Relaxed crystal structures

IO2F (P212121), relaxed in r2SCAN+rVV10:
{"group": "P2_12_12_1", "cell": {"a": 5.341, "b": 5.613, "c": 7.572}, "sites": [["I", "4a", 0.2092, 0.1071, 0.1677], ["O", "4a", 0.0696, 0.4479, 0.2568], ["O", "4a", 0.1031, 0.1682, 0.9487], ["F", "4a", 0.1313, 0.1793, 0.5807]]}

TeOF2 (P212121), relaxed in r2SCAN+rVV10:
{"group": "P2_12_12_1", "cell": {"a": 5.976, "b": 5.403, "c": 7.232}, "sites": [["Te", "4a", 0.2093, 0.1377, 0.2162], ["O", "4a", 0.0551, 0.4628, 0.2609], ["F", "4a", 0.1373, 0.2185, 0.9625], ["F", "4a", 0.161, 0.1554, 0.5735]]}

SbF3 (P212121), relaxed in r2SCAN+rVV10:
{"group": "P2_12_12_1", "cell": {"a": 6.527, "b": 7.289, "c": 5.175}, "sites": [["Sb", "4a", 1.0061, 0.049, 0.1185], ["F", "4a", 0.3973, 0.2005, -0.0455], ["F", "4a", 0.0941, 0.1707, 0.4379], ["F", "4a", 0.2542, 0.501, 0.2103]]}

AsF3 (P212121), relaxed in r2SCAN+rVV10:
{"group": "P2_12_12_1", "cell": {"a": 5.624, "b": 7.618, "c": 5.836}, "sites": [["As", "4a", 0.9069, 0.1726, 0.2491], ["F", "4a", 0.5232, 0.2717, 0.0181], ["F", "4a", 0.171, 0.0805, 0.346], ["F", "4a", 0.1956, 0.4676, 0.3512]]}

IF3 (Cmcm), relaxed in r2SCAN+rVV10:
{"group": "Cmcm", "cell": {"a": 5.173, "b": 7.789, "c": 6.679}, "sites": [["I", "4c", 0, 0.121, 0.25], ["F", "4c", 0, 0.3631, 0.25], ["F", "8f", 0, 0.1636, 0.5483]]}

AuF3 (P212121), relaxed in r2SCAN+rVV10:
{"group": "P2_12_12_1", "cell": {"a": 6.358, "b": 4.601, "c": 7.844}, "sites": [["Au", "4a", 0.1889, 0.2316, 0.3226], ["F", "4a", 0.0038, 0.3915, 0.1394], ["F", "4a", 0.3732, 0.5508, 0.2932], ["F", "4a", 0.3566, 0.0804, 0.502]]}

AgF3 (P212121), relaxed in r2SCAN+rVV10:
{"group": "P2_12_12_1", "cell": {"a": 5.181, "b": 4.799, "c": 8.693}, "sites": [["Ag", "4a", 0.2205, 0.2344, 0.3301], ["F", "4a", 0.0122, 0.3999, 0.1607], ["F", "4a", 0.4487, 0.5469, 0.3275], ["F", "4a", 0.4219, 0.0799, 0.4939]]}

SiOF2 (Pnma), relaxed in r2SCAN+rVV10:
{"group": "Pnma", "cell": {"a": 5.261, "b": 7.77, "c": 4.979}, "sites": [["Si", "4c", 0.245, 0.25, 0.0748], ["O", "4c", 0.0155, 0.25, 0.2827], ["F", "8d", 0.225, 0.0898, 0.8827]]}

SiOF2 (P212121), relaxed in r2SCAN+rVV10:
{"group": "P2_12_12_1", "cell": {"a": 4.566, "b": 5.24, "c": 8.403}, "sites": [["Si", "4a", 0.1059, 0.0116, 0.3377], ["O", "4a", 0.9941, 0.2788, 0.271], ["F", "4a", 0.4491, 0.0169, 0.3508], ["F", "4a", 0.99, 0.975, 0.5126]]}

BrF3 (P212121), relaxed in r2SCAN+rVV10:
{"group": "P2_12_12_1", "cell": {"a": 6.291, "b": 4.557, "c": 8.528}, "sites": [["Br", "4a", 0.3017, 0.213, 0.1679], ["F", "4a", 0.0405, 0.3607, 0.1583], ["F", "4a", 0.3848, 0.5565, 0.3225], ["F", "4a", 0.2726, 0.0823, 0.5417]]}

BrF3 (P212121), relaxed in r2SCAN+rVV10:
{"group": "P2_12_12_1", "cell": {"a": 7.648, "b": 5.619, "c": 5.998}, "sites": [["Br", "4a", 0.1666, 0.2436, 0.2313], ["F", "4a", 0.9515, 0.4098, 0.3638], ["F", "4a", 0.281, 0.5119, 0.2872], ["F", "4a", 0.3659, 0.1159, 0.1321]]}

BrF3 (P212121), relaxed in r2SCAN+rVV10:
{"group": "P2_12_12_1", "cell": {"a": 4.566, "b": 5.872, "c": 9.068}, "sites": [["Br", "4a", 0.2291, 0.0096, 0.337], ["F", "4a", 0.8796, 0.1802, 0.2508], ["F", "4a", 0.3471, 0.2743, 0.4095], ["F", "4a", 0.5354, 0.8681, 0.4205]]}

BrF3 (P212121), relaxed in r2SCAN+D4:
{"group": "P2_12_12_1", "cell": {"a": 4.61, "b": 5.877, "c": 9.329}, "sites": [["Br", "4a", 0.2261, 0.01, 0.3367], ["F", "4a", 0.8821, 0.1823, 0.2527], ["F", "4a", 0.3428, 0.2726, 0.4097], ["F", "4a", 0.5274, 0.8669, 0.4184]]}

BrF3 (P212121), relaxed in r2SCAN+D4:
{"group": "P2_12_12_1", "cell": {"a": 8.545, "b": 6.866, "c": 4.585}, "sites": [["Br", "4a", 0.183, 0.1915, 0.2619], ["F", "4a", 1.0335, 0.3384, 0.4189], ["F", "4a", 0.2822, 0.6348, 0.4792], ["F", "4a", 0.3605, 0.0133, 0.0934]]}
